Relaxed structures: P-1 HfZrO4(001) [baddeleyite (001)] on R-3 MgTiO3(01-12)

1 cell of HfZrO4(001) on 1 of MgTiO3(01-12), with [100] along [2-1-10]; the film is strained by +4.9% and −1.4% in the plane and −1.8% along its normal. The learned potential PET-MAD placed the film on the substrate, for up to three pairs of terminations. DFT then relaxed up to 6 Å on each side of the interface, with the rest of the substrate held and the rest of the film rigid, and the same atoms of each slab alone.

The interface (8 Hf, 10 Mg, 62 O, 10 Ti and 8 Zr atoms), relaxed in r2SCAN+rVV10:
98
Lattice="5.0446 0 0 0 5.4458 0 0 0 51.84" pbc="T T F"
O 4.338 3.89 6.675
O 3.439 1.094 6.8
Mg 2.654 2.95 7.105
Ti 4.856 0.079 7.2
O 1.063 1.642 7.67
O 1.584 4.521 7.822
Ti 2.415 0.558 8.553
Mg 0.066 3.153 8.565
O 4.203 5.251 8.922
O 3.238 2.476 9.045
O 1.809 0.663 10.308
O 0.849 3.347 10.445
Ti 2.535 2.595 10.741
Mg 5.041 5.286 10.761
O 3.511 3.998 11.481
O 4.061 1.432 11.567
Mg 2.522 0.131 12.292
Ti 0 2.844 12.297
O 1.681 2.078 12.586
O 0.697 4.775 12.701
O 4.348 2.989 14.026
O 3.364 0.241 14.141
Mg 2.522 2.188 14.436
Ti 0 4.92 14.43
O 0.984 0.886 15.161
O 1.538 3.769 15.258
Mg 0 2.467 15.983
Ti 2.522 5.181 15.989
O 4.203 4.414 16.278
O 3.219 1.666 16.393
O 1.826 5.325 17.718
O 0.842 2.578 17.833
Ti 2.522 1.811 18.122
Mg 0 4.525 18.128
O 4.061 0.658 18.948
O 3.504 3.215 18.855
Ti 5.042 2.061 19.69
Mg 2.519 4.803 19.663
O 1.676 1.3 19.973
O 0.701 3.988 20.104
O 4.343 2.19 21.402
O 3.362 4.92 21.521
Mg 2.512 1.405 21.833
Ti 0.012 4.141 21.834
O 0.979 0.102 22.571
O 1.526 2.956 22.686
Ti 2.576 4.377 23.292
Mg 5.024 1.705 23.425
O 4.188 3.606 23.576
O 3.231 0.832 23.876
O 2.017 4.418 25.101
O 0.136 1.654 25.521
Zr 3.31 0.563 25.863
Hf 0.939 3.276 26.341
O 4.409 4.48 26.602
O 2.605 2.17 27.121
O 2.103 4.996 27.556
O 0.298 2.692 28.269
Hf 3.581 3.807 28.483
Zr 1.419 1.047 28.86
O 4.731 5.408 29.122
O 2.959 2.233 29.817
O 2.482 4.799 30.088
O 0.732 1.617 30.847
Zr 4.028 0.538 31.057
Hf 1.849 3.269 31.456
O 0.109 4.338 31.671
O 3.391 2.1 32.435
O 2.897 4.913 32.637
O 1.132 2.679 33.397
Hf 4.437 3.749 33.616
Zr 2.26 1.035 34.016
O 0.51 5.402 34.226
O 3.815 2.214 34.999
O 3.318 4.798 35.205
O 1.582 1.605 35.979
Zr 4.878 0.526 36.189
Hf 2.7 3.257 36.588
O 0.959 4.326 36.803
O 4.241 2.089 37.567
O 3.747 4.901 37.769
O 1.982 2.667 38.529
Hf 0.242 3.737 38.748
Zr 3.11 1.024 39.148
O 1.36 5.39 39.358
O 4.633 2.23 40.103
O 4.178 4.792 40.405
O 2.39 1.628 41.066
Zr 0.693 0.49 41.361
Hf 3.532 3.216 41.712
O 1.81 4.34 42.001
O 4.983 2.006 42.624
O 4.62 4.87 43.135
O 2.669 2.502 43.576
Hf 1.141 3.737 44.007
Zr 3.874 1.099 44.264
O 2.25 5.228 44.747
O 0.03 2.429 45.163

The strained slab of P-1 HfZrO4(001) [baddeleyite (001)] alone (8 Hf, 32 O and 8 Zr atoms), relaxed in r2SCAN+rVV10:
48
Lattice="5.0446 0 0 0 5.4458 0 0 0 33.6" pbc="T T F"
O 2.063 4.561 6.746
O 4.91 1.759 7.191
Zr 3.261 0.442 7.639
Hf 0.961 3.259 7.911
O 4.47 4.487 8.321
O 2.527 2.124 8.781
O 2.162 4.988 9.28
O 0.304 2.678 9.923
Hf 3.619 3.78 10.195
Zr 1.411 1.061 10.546
O 4.755 5.382 10.83
O 2.974 2.207 11.501
O 2.508 4.77 11.796
O 0.741 1.607 12.545
Zr 4.037 0.528 12.755
Hf 1.859 3.259 13.155
O 0.119 4.328 13.369
O 3.401 2.091 14.133
O 2.907 4.903 14.336
O 1.141 2.669 15.095
Hf 4.446 3.739 15.314
Zr 2.269 1.025 15.714
O 0.52 5.392 15.924
O 3.825 2.204 16.698
O 3.328 4.788 16.903
O 1.591 1.595 17.677
Zr 4.887 0.516 17.887
Hf 2.709 3.247 18.287
O 0.969 4.316 18.501
O 4.251 2.079 19.265
O 3.757 4.891 19.468
O 1.992 2.657 20.227
Hf 0.252 3.727 20.446
Zr 3.119 1.014 20.846
O 1.37 5.38 21.056
O 4.642 2.22 21.801
O 4.188 4.782 22.104
O 2.399 1.618 22.765
Zr 0.703 0.48 23.06
Hf 3.542 3.206 23.41
O 1.819 4.33 23.699
O 4.993 1.996 24.323
O 4.629 4.86 24.833
O 2.678 2.492 25.275
Hf 1.15 3.727 25.706
Zr 3.883 1.089 25.963
O 2.259 5.218 26.445
O 0.04 2.42 26.862

The interface (8 Hf, 10 Mg, 62 O, 10 Ti and 8 Zr atoms), relaxed in r2SCAN+rVV10:
98
Lattice="5.0446 0 0 0 5.4458 0 0 0 51.84" pbc="T T F"
O 4.338 3.89 6.675
O 3.439 1.094 6.8
Mg 2.654 2.95 7.105
Ti 4.856 0.079 7.2
O 1.063 1.642 7.67
O 1.584 4.521 7.822
Ti 2.415 0.558 8.553
Mg 0.066 3.153 8.565
O 4.203 5.251 8.922
O 3.238 2.476 9.044
O 1.809 0.663 10.308
O 0.849 3.347 10.445
Ti 2.535 2.595 10.741
Mg 5.041 5.286 10.761
O 3.511 3.998 11.48
O 4.061 1.432 11.567
Mg 2.522 0.131 12.291
Ti 0 2.844 12.297
O 1.681 2.078 12.586
O 0.697 4.775 12.701
O 4.348 2.989 14.026
O 3.364 0.241 14.141
Mg 2.522 2.188 14.436
Ti 0 4.92 14.43
O 0.984 0.886 15.16
O 1.538 3.769 15.258
Mg 0 2.467 15.983
Ti 2.522 5.181 15.989
O 4.203 4.414 16.277
O 3.219 1.666 16.392
O 1.826 5.325 17.718
O 0.842 2.578 17.832
Ti 2.522 1.811 18.121
Mg 0 4.525 18.127
O 4.061 0.657 18.948
O 3.505 3.214 18.855
Ti 5.041 2.06 19.689
Mg 2.521 4.804 19.664
O 1.677 1.301 19.973
O 0.703 3.985 20.104
O 4.341 2.189 21.401
O 3.366 4.918 21.521
Mg 2.508 1.409 21.839
Ti 0.02 4.137 21.834
O 0.975 0.103 22.563
O 1.523 2.961 22.696
Ti 2.588 4.388 23.286
Mg 5.007 1.693 23.412
O 4.193 3.607 23.583
O 3.215 0.836 23.866
O 2.032 4.438 25.099
O 0.101 1.615 25.508
Hf 3.302 0.556 25.861
Zr 0.927 3.254 26.288
O 4.416 4.491 26.585
O 2.606 2.142 27.084
O 2.118 5.028 27.544
O 0.322 2.688 28.247
Zr 3.601 3.827 28.472
Hf 1.431 1.055 28.849
O 4.751 5.43 29.116
O 2.965 2.219 29.799
O 2.486 4.848 30.074
O 0.713 1.646 30.816
Hf 4.018 0.576 31.035
Zr 1.841 3.289 31.435
O 0.091 4.368 31.645
O 3.396 2.111 32.419
O 2.899 4.972 32.624
O 1.163 2.719 33.398
Zr 4.459 3.798 33.608
Hf 2.281 1.067 34.008
O 0.54 5.444 34.222
O 3.822 2.236 34.986
O 3.328 4.869 35.189
O 1.563 1.657 35.948
Hf 4.868 0.587 36.167
Zr 2.691 3.301 36.567
O 0.941 4.38 36.777
O 4.247 2.122 37.551
O 3.749 4.984 37.756
O 2.013 2.731 38.53
Zr 0.264 3.81 38.74
Hf 3.131 1.079 39.14
O 1.39 0.01 39.354
O 4.641 2.277 40.083
O 4.186 4.903 40.393
O 2.376 1.701 41.038
Hf 0.684 0.58 41.343
Zr 3.504 3.294 41.686
O 1.809 4.453 41.998
O 4.967 2.08 42.597
O 4.653 5.003 43.141
O 2.66 2.579 43.563
Zr 1.165 3.855 44.047
Hf 3.891 1.2 44.232
O 2.317 5.332 44.764
O 0.044 2.501 45.157

The strained slab of P-1 HfZrO4(001) [baddeleyite (001)] alone (8 Hf, 32 O and 8 Zr atoms), relaxed in r2SCAN+rVV10:
48
Lattice="5.0446 0 0 0 5.4458 0 0 0 33.6" pbc="T T F"
O 2.073 4.574 6.733
O 4.863 1.739 7.168
Hf 3.258 0.424 7.663
Zr 0.959 3.232 7.858
O 4.486 4.489 8.317
O 2.516 2.083 8.765
O 2.185 5.003 9.284
O 0.321 2.653 9.912
Zr 3.657 3.786 10.203
Hf 1.433 1.06 10.548
O 4.785 5.394 10.839
O 2.984 2.184 11.498
O 2.52 4.81 11.797
O 0.729 1.629 12.529
Hf 4.034 0.559 12.748
Zr 1.856 3.273 13.148
O 0.107 4.352 13.358
O 3.412 2.094 14.131
O 2.915 4.956 14.337
O 1.179 2.703 15.11
Zr 4.475 3.782 15.32
Hf 2.296 1.051 15.72
O 0.556 5.428 15.935
O 3.838 2.219 16.699
O 3.344 4.853 16.901
O 1.579 1.641 17.661
Hf 4.884 0.571 17.88
Zr 2.707 3.284 18.28
O 0.957 4.363 18.49
O 4.262 2.106 19.263
O 3.765 4.967 19.469
O 2.029 2.714 20.243
Zr 0.28 3.794 20.453
Hf 3.147 1.062 20.852
O 1.406 5.439 21.067
O 4.657 2.261 21.796
O 4.202 4.886 22.106
O 2.392 1.685 22.751
Hf 0.7 0.564 23.056
Zr 3.52 3.278 23.399
O 1.825 4.437 23.711
O 4.983 2.063 24.31
O 4.669 4.987 24.854
O 2.676 2.562 25.276
Zr 1.181 3.838 25.759
Hf 3.907 1.184 25.944
O 2.333 5.316 26.477
O 0.06 2.485 26.869
